Relaxed surfaces of OsPdSbTe3 (P21)

Miller indices refer to the conventional cell with roughly a = 6.7 Å, b = 6.6 Å, c = 6.9 Å, beta = 105.5°. A slab's termination, or an adsorbate's site, needn't be the most stable one. Unless it was free, the lattice is the bulk crystal's, which may come from another functional.

A (001) slab (4 Os, 4 Pd, 4 Sb and 12 Te atoms), relaxed in r2SCAN:
24
Lattice="6.5419 0 0 0 6.7088 0 0 0 25.8057" pbc="T T F"
Te 5.709 1.503 7.297
Te 4.224 5.045 7.281
Pd 6.532 3.981 8.073
Os 3.358 0.603 8.153
Te 2.453 3.051 8.43
Sb 0.921 6.448 8.74
Sb 4.204 0.468 10.512
Te 5.712 3.887 10.603
Pd 3.287 2.919 11.209
Os 6.526 6.266 11.282
Te 0.865 1.947 11.953
Te 2.413 5.419 11.97
Te 5.684 6.154 13.836
Te 4.136 2.918 13.852
Os 3.255 5.307 14.524
Pd 0.016 1.946 14.597
Te 2.441 0.977 15.203
Sb 0.933 4.397 15.294
Sb 4.192 5.125 17.066
Te 5.724 1.814 17.375
Pd 3.262 0.884 17.733
Os 0.087 4.262 17.652
Te 2.438 3.361 18.509
Te 0.953 6.528 18.525

A (100) slab (8 Os, 8 Pd, 8 Sb and 24 Te atoms), relaxed in r2SCAN:
48
Lattice="6.5419 0 0 0 13.7498 0 0 0 27.2536" pbc="T T F"
Te 4.255 2.06 7.705
Te 4.255 8.935 7.705
Te 6.068 4.384 7.829
Te 6.068 11.259 7.829
Pd 5.346 6.812 8.583
Pd 5.346 13.687 8.583
Te 2.516 4.242 9.679
Te 2.516 11.117 9.679
Sb 1.026 0.634 9.858
Sb 1.026 7.509 9.858
Os 3.385 1.725 10.218
Os 3.385 8.599 10.218
Os 0.093 5.082 10.396
Os 0.093 11.957 10.396
Sb 4.231 6.112 10.974
Sb 4.231 12.987 10.974
Te 5.782 2.624 11.061
Te 5.782 9.498 11.061
Te 2.58 1.706 12.809
Te 2.58 8.581 12.809
Te 0.998 5.095 12.859
Te 0.998 11.97 12.859
Pd 3.403 6.083 13.571
Pd 3.403 12.958 13.571
Pd 0.132 2.555 13.66
Pd 0.132 9.43 13.66
Te 5.851 0.057 14.422
Te 4.269 3.543 14.372
Te 5.851 6.932 14.422
Te 4.269 10.418 14.372
Te 2.511 6.015 16.17
Te 2.511 12.89 16.17
Sb 0.96 2.526 16.257
Sb 0.96 9.401 16.257
Os 3.364 3.556 16.836
Os 3.364 10.431 16.836
Os 0.115 0.039 17.014
Os 0.115 6.914 17.014
Sb 4.297 1.129 17.373
Sb 4.297 8.004 17.373
Te 5.787 4.396 17.553
Te 5.787 11.271 17.553
Pd 2.075 1.827 18.649
Pd 2.075 8.701 18.649
Te 2.797 4.254 19.402
Te 2.797 11.129 19.402
Te 0.984 6.579 19.527
Te 0.984 13.453 19.527
